Relaxed surfaces of AgTaO3 (Pnma)

Miller indices refer to the conventional cell with roughly a = 5.6 Å, b = 7.8 Å, c = 5.5 Å. A slab's termination, or an adsorbate's site, needn't be the most stable one. Unless it was free, the lattice is the bulk crystal's, which may come from another functional.

A (123) slab (28 Ag, 84 O and 28 Ta atoms), relaxed in r2SCAN with the first 56 atoms held:
140
Lattice="11.1063 0 0 -0.066 13.6521 0 0 0 26.2433" pbc="T T F"
O 1.513 1.128 10.993
O 7.024 1.197 11.018
O 8.27 3.695 11.341
Ta 5.497 0.027 11.524
Ta 11.05 0.027 11.524
Ag 5.497 3.404 11.504
O 3.018 3.452 11.519
Ag 11.007 3.475 11.528
Ta 5.464 6.853 11.524
Ta 11.017 6.853 11.524
Ag 11.027 10.231 11.52
Ag 5.43 10.301 11.544
O 7.91 10.253 11.529
O 2.658 10.01 11.707
O 3.904 12.508 12.03
O 1.463 5.729 12.054
O 9.415 12.577 12.055
O 1.103 12.287 12.243
O 7.017 5.973 12.403
O 9.811 5.684 12.591
O 4.216 5.752 12.615
O 6.657 12.531 12.591
O 5.462 8.25 12.938
Ag 8.285 1.134 13.117
Ag 2.688 1.204 13.142
O 5.168 1.156 13.127
Ta 2.689 4.582 13.122
Ta 8.242 4.582 13.122
O 0.21 8.007 13.116
Ag 2.689 7.96 13.101
Ag 8.199 8.03 13.126
Ta 2.656 11.408 13.122
Ta 8.209 11.408 13.122
O 11.022 0.913 13.305
O 1.162 3.411 13.628
O 6.673 3.48 13.652
O 9.761 10.284 13.652
O 9.467 3.19 13.84
O 4.209 10.529 14
O 3.915 3.434 14.189
O 7.003 10.239 14.189
O 1.408 10.307 14.213
O 2.654 12.805 14.536
Ta 5.467 2.311 14.719
Ta 11.02 2.311 14.719
O 2.36 5.711 14.725
Ag 5.477 5.689 14.715
Ag 10.987 5.759 14.739
Ta 5.434 9.137 14.719
Ta 10.987 9.137 14.719
Ag 10.988 12.515 14.699
Ag 5.391 12.585 14.724
O 8.508 12.562 14.714
O 8.214 5.468 14.902
O 3.865 8.035 15.25
O 9.46 7.966 15.226
O 0.005 5.103 6.915
O -0.018 11.797 6.881
O 5.476 5.248 7.007
O 5.401 11.982 6.969
Ag 1.414 13.332 7.231
Ag 9.631 6.565 7.281
Ag 6.955 13.402 7.348
Ag 3.987 6.643 7.44
O 2.67 7.957 8.269
O 2.576 0.94 8.436
O 8.378 7.667 8.483
O 8.351 0.72 8.628
Ta 5.508 4.307 8.562
Ta 10.996 4.372 8.574
Ta 5.55 11.19 8.595
Ta 11.035 11.287 8.62
O 9.538 3.267 8.726
O 7.071 10.155 8.705
O 6.919 3.127 8.802
O 3.935 3.386 8.777
O 1.511 10.462 9.113
O 1.382 3.442 9.185
O 4.104 10.196 9.216
O 9.658 10.158 9.181
O 10.944 12.799 9.727
Ta 2.77 2.093 9.846
Ag 8.204 5.615 9.833
Ta 2.634 8.899 9.833
Ta 8.184 8.886 9.839
Ag 2.742 12.495 9.808
Ta 8.319 2.095 9.85
Ag 2.728 5.557 9.866
O 10.767 5.685 9.908
Ag 8.283 12.353 9.855
O 5.737 12.526 9.911
O 5.588 5.465 10.053
O 4.35 1.2 10.498
O 6.589 8.026 10.483
O 1.016 8.072 10.49
O 3.864 7.646 10.691
O 9.884 1.453 10.835
O 9.442 7.941 11.01
O 7.042 1.222 15.233
O 6.6 7.71 15.408
O 1.514 1.517 15.552
O 1.028 7.963 15.745
O 4.361 1.091 15.753
O 9.895 1.137 15.76
O 10.896 3.699 16.19
O 5.717 3.478 16.336
O 10.681 10.289 16.332
Ta 2.743 0.265 16.41
Ta 8.3 0.278 16.404
Ag 8.28 3.548 16.41
Ag 2.65 3.606 16.377
Ta 2.607 7.07 16.397
Ta 8.165 7.069 16.393
Ag 2.57 10.32 16.435
Ag 8.135 10.462 16.388
O 5.474 10.017 16.516
O 1.208 12.62 17.027
O 3.996 5.722 17.058
O 3.801 12.353 17.13
O 6.76 12.657 17.062
O 9.565 6.037 17.441
O 1.443 5.778 17.466
O 6.946 5.896 17.517
O 9.347 12.66 17.539
O 8.133 8.444 17.615
Ta 5.383 11.529 17.623
Ta 10.868 11.625 17.648
Ta 5.488 4.792 17.669
Ta 10.976 4.856 17.681
O 8.106 1.497 17.761
O 2.801 8.224 17.807
O 2.708 1.207 17.974
Ag 1.391 2.521 18.803
Ag 9.463 9.413 18.895
Ag 6.853 2.598 18.962
Ag 3.897 9.483 19.012
O 11.008 3.915 19.236
O 5.373 4.06 19.328
O 11.017 10.834 19.274
O 5.33 11.019 19.362

A (130) slab (20 Ag, 60 O and 20 Ta atoms), relaxed in r2SCAN with the first 36 atoms held:
100
Lattice="5.5249 0 0 0 18.5018 0 0 0 26.7844" pbc="T T F"
O 4.295 6.95 11.169
O 1.23 16.471 11.296
Ta 0 8.448 11.615
Ta 2.762 17.699 11.615
O 4.295 0.424 11.934
O 1.23 9.945 12.061
Ag 5.516 5.047 12.189
O 2.439 5.125 12.225
O 5.202 14.299 12.189
Ag 2.753 14.376 12.226
O 3.992 9.478 12.354
O 1.533 0.498 12.48
Ta 0 1.725 12.8
Ta 2.762 10.976 12.8
O 3.992 2.952 13.119
O 1.533 12.474 13.246
Ag 2.772 7.576 13.374
O 0.323 7.653 13.41
O 3.086 16.828 13.374
Ag 0.009 16.905 13.411
O 4.295 12.007 13.539
O 1.23 3.026 13.665
Ta 2.762 4.254 13.985
Ta 0 13.504 13.985
O 4.295 5.481 14.304
O 1.23 15.002 14.431
Ag 2.753 0.931 14.595
O 5.202 0.854 14.559
Ag 5.516 10.104 14.559
O 2.439 10.181 14.595
O 3.992 14.535 14.723
O 1.533 5.555 14.85
Ta 0 6.782 15.17
Ta 2.762 16.033 15.17
O 3.992 8.009 15.489
O 1.533 17.531 15.616
O 2.668 0.245 6.809
O 0.18 9.149 7.01
Ag 4.998 6.736 7.443
Ag 2.719 4.567 7.453
Ag 1.337 17.288 7.474
O 5.071 4.503 7.563
Ag 1.806 8.014 7.716
O 3.878 11.501 8.122
Ta 2.786 1.227 8.329
O 1.6 2.659 8.265
Ta 5.383 10.409 8.329
O 4.519 1.877 8.563
O 3.042 6.662 8.625
O 1.301 11.545 8.581
O 0.264 16.053 8.673
Ta 5.467 3.653 9.171
Ta 2.813 12.658 9.413
O 4.19 13.909 9.507
Ag 5.496 0.055 9.778
O 1.203 4.921 9.784
O 2.417 0.171 9.856
O 5.183 9.415 9.862
O 3.917 4.383 10.044
O 1.448 13.842 10.013
Ta 5.487 15.288 10.29
Ta 2.74 6.028 10.436
O 3.981 16.437 10.748
O 1.497 7.452 10.87
O 0.298 2.527 10.991
O 3.163 11.743 10.964
Ag 2.652 2.669 11.107
Ag 0.119 11.96 11.125
Ag 5.415 3.309 15.677
Ag 2.881 12.52 15.66
O 3.061 3.451 15.793
O 0.401 12.738 15.821
O 4.259 17.028 15.914
O 1.218 8.044 16.036
Ta 5.503 18.453 16.349
Ta 2.724 9.193 16.495
O 1.154 1.596 16.74
O 4.211 10.639 16.771
O 5.18 5.808 16.929
O 2.421 15.066 16.923
O 3.965 1.058 17
Ag 2.733 5.923 17.006
O 1.427 10.572 17.278
Ta 0.051 11.823 17.372
Ta 2.705 2.326 17.614
O 3.027 8.428 18.112
O 1.757 4.102 18.221
O 4.064 12.935 18.203
O 0.279 17.819 18.16
O 4.362 3.32 18.519
Ta 0.024 4.752 18.456
Ta 2.621 14.071 18.456
O 1.116 12.979 18.663
Ag 4.569 16.467 19.068
O 2.309 1.475 19.221
Ag 5.481 1.411 19.332
Ag 4.1 7.193 19.31
Ag 2.236 17.744 19.342
O 2.943 15.332 19.775
O 5.43 5.734 19.976

A (201) slab (20 Ag, 60 O and 20 Ta atoms), relaxed in r2SCAN with the first 38 atoms held:
100
Lattice="7.8511 0 0 0 12.3808 0 0 0 27.4971" pbc="T T F"
O 5.888 5.83 11.638
Ta 0 6.137 11.746
Ta 3.926 6.137 11.746
Ag 5.888 12.355 11.712
Ag 1.963 12.3 11.781
O 1.963 6.444 11.854
O 0.232 10.262 12.434
O 3.694 10.262 12.434
O 0.232 4.343 12.571
O 3.694 4.343 12.571
O 1.963 2.143 12.809
Ag 5.888 8.614 12.95
Ta 0 2.412 12.992
Ta 3.926 2.412 12.992
Ag 1.963 8.591 13.035
O 5.888 2.681 13.176
O 4.157 0.482 13.414
O 7.619 0.482 13.414
O 4.157 6.943 13.55
O 7.619 6.943 13.55
O 5.888 10.761 14.13
Ag 5.888 4.905 14.204
Ta 0 11.068 14.238
Ta 3.926 11.068 14.238
Ag 1.963 4.85 14.273
O 1.963 11.375 14.346
O 0.232 2.812 14.926
O 3.694 2.812 14.926
O 0.232 9.274 15.063
O 3.694 9.274 15.063
O 1.963 7.074 15.301
Ag 5.888 1.164 15.442
Ag 1.963 1.141 15.527
Ta 0 7.343 15.484
Ta 3.926 7.343 15.484
O 5.888 7.612 15.668
O 4.157 5.412 15.906
O 7.619 5.412 15.906
O 7.16 5.654 7.082
O 4.544 5.833 7.214
O 1.96 4.571 7.455
O 0.35 12.335 7.553
Ag 7.271 7.643 7.748
Ag 4.364 7.837 7.788
Ag 1.967 10.792 7.918
Ag 5.944 10.89 7.949
O 4.302 2.83 8.181
O 7.472 2.805 8.245
Ta 0.211 4.556 8.166
Ta 3.693 4.592 8.185
O 3.955 9.758 8.507
O 7.703 9.495 8.573
O 5.833 0.745 8.989
Ta 0.056 0.927 9.034
O 2.042 1.459 9.161
Ta 3.998 1.193 9.412
O 0.242 5.256 9.907
O 3.638 5.161 9.958
O 3.688 11.85 10.103
O 0.154 11.791 10.21
O 1.952 9.622 10.412
Ag 6.053 3.664 10.524
Ta 0.004 9.762 10.452
Ta 3.912 9.759 10.48
Ag 1.856 3.447 10.613
O 5.852 10.055 10.678
O 4.116 7.86 10.837
O 7.625 7.874 10.935
O 7.672 2.037 11.049
O 4.228 2.127 10.995
O 4.164 11.723 16.075
O 7.493 11.725 16.128
O 5.921 3.334 16.609
Ag 2.041 10.037 16.646
Ag 5.729 9.887 16.714
Ta 0.057 3.68 16.754
Ta 3.965 3.651 16.76
O 1.974 3.924 16.771
O 3.676 1.722 17.253
O 0.257 7.883 17.423
O 3.66 7.865 17.424
O 0.352 1.694 17.488
Ta 7.786 12.292 17.855
O 1.887 11.871 18.026
Ta 3.888 0.113 18.238
O 5.947 0.341 18.341
O 4.059 4.032 18.635
O 7.772 3.939 18.673
O 4.353 10.512 18.758
O 7.434 10.503 18.839
Ta 3.717 8.789 19.044
Ta 0.227 8.763 19.062
Ag 5.86 2.617 19.232
Ag 2.021 2.687 19.275
Ag 7.385 5.749 19.559
Ag 4.49 5.819 19.552
O 3.512 0.918 19.787
O 1.972 8.915 19.75
O 4.611 7.803 20.24
O 7.253 7.72 20.26
